Relaxed structures: amorphous Si85B15 oxynitride with 58% N

A learned potential made each cell by melting and quenching, and DFT then relaxed it at 0 K.

A cell of the glass, with its volume free (B6N34O26Si34), relaxed in r2SCAN+rVV10:
100
Lattice="10.6197 0 0 0 10.6197 0 0 0 10.6197" pbc="T T T"
Si 7.3 0.942 0.031
Si 4.671 7.39 0.313
N 6.318 6.948 0.472
Si 2.854 9.661 0.619
Si 3.809 4.339 0.716
N 3.611 6.071 0.656
O 2.258 3.745 0.815
N 10.597 8.811 0.805
O 1.263 6.856 1.082
O 2.229 0.377 1.224
N 4.184 8.847 1.187
Si 9.03 9.31 1.16
N 6.356 1.2 1.33
B 2.363 6.156 1.48
Si 10.307 7.236 1.734
N 8.629 7.778 1.661
Si 7.091 7.213 2.099
B 5.511 0.772 2.201
O 4.345 3.9 2.196
O 8.92 10.53 2.189
N 9.881 5.574 2.292
Si 1.494 0.951 2.681
N 2.216 5.385 2.675
N 6.315 8.535 2.943
Si 4.636 9.042 2.916
B 8.65 5.128 3.012
N 4.612 0.232 3.09
N 10.551 1.567 3.207
Si 2.992 3.887 3.168
N 2.604 2.126 3.251
Si 0.652 5.602 3.303
N 7.463 5.959 3.274
N 1.006 10.019 3.25
Si 9.957 10.515 3.466
N 8.676 3.839 3.694
N 0.445 7.371 3.694
N 3.391 8.342 3.73
Si 1.803 8.608 3.944
Si 10.136 2.982 4.027
Si 3.726 1.269 4.237
N 0.629 4.23 4.267
Si 7.281 8.943 4.473
N 9.134 9.358 4.5
O 6.75 10.502 4.621
N 3.151 4.167 4.837
Si 6.907 6.073 5.019
N 4.855 2.241 5.072
O 5.57 5.083 5.098
Si 10.286 8.241 5.194
O 2.993 0.261 5.275
Si 8.252 3.544 5.339
Si 6.205 1.177 5.407
O 7.294 2.298 5.505
N 6.969 7.664 5.487
Si 1.659 4.069 5.573
N 1.236 8.832 5.599
N 9.702 2.711 5.694
Si 4.562 3.964 5.679
N 7.82 4.955 6.196
O 1.347 2.715 6.431
Si 2.279 9.931 6.375
O 9.603 7.47 6.47
O 1.488 5.33 6.563
B 10.6 2.524 6.748
O 5.9 0.53 6.841
O 3.444 9.229 7.283
O 1.444 0.212 7.41
N 4.029 4.485 7.36
Si 7.44 4.524 7.822
Si 2.544 5.354 7.785
O 8.596 9.678 7.792
Si 9.09 8.089 7.883
N 6.335 3.114 8.013
Si 5.823 1.444 8.146
N 10.304 2.127 8.119
O 2.722 6.894 8.128
Si 0.957 1.097 8.644
O 4.253 1.481 8.571
O 8.798 4.239 8.648
Si 5.179 4.255 8.648
Si 3.292 8.299 8.58
O 10.472 8.125 8.772
N 6.407 5.515 8.868
N 7.668 7.775 8.97
Si 7.502 9.547 8.997
O 1.746 4.759 9.066
N 6.557 0.345 9.224
B 3.537 2.336 9.331
Si 9.417 2.919 9.344
N 2.124 2.114 9.416
O 4.665 7.977 9.377
B 6.823 6.724 9.638
O 0.203 0.073 9.665
N 2.272 9.055 9.786
N 4.306 3.523 9.93
Si 0.536 9.104 9.874
Si 1.435 3.543 10.07
O 8.343 2.089 10.235
O 10.504 3.398 10.453
O 8.138 10.002 10.565

A cell of the glass, with its volume free (B6N34O24Si33), relaxed in r2SCAN+rVV10:
97
Lattice="10.6375 0 0 0 10.6375 0 0 0 10.6375" pbc="T T T"
Si 4.658 10.413 0.073
O 0.486 0.355 0.177
Si 1.851 1.259 0.246
Si 9.107 6.149 0.216
O 7.066 8.272 0.312
N 7.398 5.68 0.361
N 5.994 0.86 0.496
O 9.861 4.767 0.698
O 8.988 1.452 1.299
O 4.639 9.303 1.258
O 6.313 3.325 1.451
N 9.314 7.322 1.558
Si 7.98 8.427 1.625
Si 6.769 4.843 1.75
O 2.104 1.634 1.799
Si 6.049 1.789 1.938
B 3.689 8.956 2.168
Si 9.85 4.498 2.252
O 2.659 9.844 2.352
N 8.676 9.762 2.487
O 10.446 3.076 2.579
N 5.695 5.638 2.692
Si 3.006 0.72 2.781
Si 8.728 0.81 2.77
N 4.599 1.386 2.771
O 8.256 4.55 2.892
Si 5.501 7.202 2.946
Si 10.315 7.203 2.967
N 6.845 8.222 3.048
O 10.611 5.606 3.124
N 3.928 7.852 3.068
N 7.238 1.522 3.223
O 1.2 7.761 3.185
O 2.703 5.527 3.708
Si 2.549 7.162 3.893
Si 8.143 8.919 3.924
N 9.907 1.102 4.076
Si 10.599 2.682 4.145
N 9.351 7.736 4.3
O 2.94 0.781 4.433
O 1.516 3.006 4.436
Si 4.346 1.644 4.477
B 6.738 2.002 4.52
Si 2.611 4.2 4.686
Si 8.184 4.381 4.705
N 4.048 3.297 4.79
N 6.852 3.38 4.955
O 8.272 9.984 5.143
N 9.811 3.858 5.167
Si 9.729 0.051 5.437
N 5.773 1.274 5.366
N 7.623 5.812 5.431
N 2.563 7.592 5.608
Si 5.317 3.946 5.72
Si 8.957 6.9 5.743
B 6.247 6.299 5.751
N 4.977 5.614 5.922
O 6.239 7.644 5.968
N 0.664 10.074 5.989
N 2.133 4.926 6.158
Si 0.371 4.672 6.393
Si 1.613 8.747 6.517
N 10.173 6.098 6.603
Si 3.305 6.214 6.596
N 9.7 0.875 6.933
B 0.495 0.474 7.046
N 8.674 8.012 7.032
Si 5.685 1.669 7.099
O 5.287 3.244 7.201
O 6.297 9.633 7.184
Si 7.022 8.181 7.317
N 4.441 0.589 7.581
O 0.445 3.728 7.708
O 2.711 9.394 7.778
N 1.441 1.125 7.909
N 0.787 8.057 7.888
Si 9.943 7.202 7.974
B 5.329 10.112 8
N 7.007 1.402 8.19
N 3.37 6.739 8.203
Si 2.94 0.354 8.347
Si 8.711 1.19 8.287
O 6.643 7.253 8.583
Si 0.659 2.521 8.727
Si 2.199 7.912 8.802
N 9.753 2.121 9.3
N 9.544 6.689 9.426
N 5.54 9.857 9.378
N 8.49 0.013 9.653
Si 6.824 0.385 9.692
B 3.782 6.96 9.7
O 1.611 2.657 10.048
N 3.148 0.424 10.095
Si 6.5 6.908 10.162
O 4.939 6.538 10.318
N 2.807 7.808 10.325
Si 9.626 0.939 10.551

A cell of the glass, with its volume free (B6N34O26Si34), relaxed in r2SCAN+rVV10:
100
Lattice="10.6197 0 0 0 10.6197 0 0 0 10.6197" pbc="T T T"
N 1.733 1.127 0.055
Si 4.36 3.803 0.076
Si 2.555 7.489 0.057
Si 1.283 4.802 0.186
O 0.081 10.051 0.32
O 2.799 4.226 0.376
Si 3.351 1.322 0.514
Si 9.659 8.72 0.516
N 4.002 10.357 0.574
Si 7.191 10.383 0.58
O 8.235 4.068 0.746
N 6.416 6.279 0.976
Si 0.616 1.018 1.298
N 9.915 2.027 1.331
Si 6.898 4.639 1.436
O 6.161 9.381 1.389
N 5.438 3.629 1.464
O 0.554 4.983 1.622
O 2.529 7.524 1.724
O 7.68 0.71 1.824
N 3.576 2.061 2.04
O 9.867 8.336 2.041
Si 4.773 9.936 1.982
B 4.908 2.651 2.407
Si 8.905 1.439 2.615
Si 6.198 6.62 2.626
N 1.408 0.957 2.816
B 0.999 5.231 2.868
O 7.076 5.259 2.996
O 4.641 6.532 3
B 2.65 1.656 3.063
O 2.354 5.272 3.085
Si 3.064 6.721 3.073
O 6.705 7.931 3.422
N 9.635 0.082 3.478
N 4.281 10.147 3.47
N 5.533 2.106 3.592
N 8.494 2.871 3.573
Si 9.938 8.938 3.552
N 0 5.393 3.87
Si 0.6 0.25 4.204
N 0.861 9.189 4.249
Si 9.707 3.965 4.328
Si 4.458 0.887 4.441
Si 6.943 2.687 4.364
N 2.982 1.858 4.468
O 0.37 2.961 4.502
O 2.689 7.341 4.503
N 9.148 7.72 4.465
Si 7.539 8.07 4.787
Si 10.047 6.381 5.141
O 6.547 4.02 5.178
O 7.301 1.549 5.434
Si 1.623 2.381 5.406
Si 1.732 8.263 5.406
N 9.028 4.995 5.624
N 7.531 9.498 5.635
N 0.85 0.902 5.814
O 7.039 6.805 5.763
N 4.999 0.22 5.962
Si 7.379 5.127 5.975
Si 6.685 0.27 6.172
N 0.466 7.309 6.26
O 2.007 3.565 6.435
O 2.66 9.211 6.37
Si 4.239 9.495 6.873
N 10.245 9.655 6.904
B 0.568 0.126 6.976
N 5.042 8.058 6.975
B 10.213 8.209 7.035
B 3.172 3.295 7.111
Si 8.533 9.626 7.067
O 3.367 1.981 7.438
O 4.087 4.244 7.37
N 6.546 5.275 7.422
Si 6.204 7.014 7.401
N 7.531 0.226 7.691
N 8.845 7.991 7.67
N 5.994 2.437 8.155
Si 5.542 4.138 8.15
O 1.042 0.367 8.257
Si 4.531 1.495 8.495
N 4.29 10.349 8.46
Si 7.367 1.539 8.849
N 6.734 7.288 9.064
N 8.729 2.286 9.313
Si 8.293 7.897 9.302
N 5.176 4.912 9.671
Si 1.281 10.385 9.725
N 2.188 8.961 9.814
Si 3.915 9.337 9.788
N 4.148 2.244 9.991
O 6.552 0.735 10.097
O 0.13 3.912 10.094
Si 5.597 6.569 10.143
O 1.623 6.274 10.162
O 9.679 7.407 10.154
N 4.24 7.654 10.208
N 8.235 9.283 10.44
Si 9.366 3.086 10.581
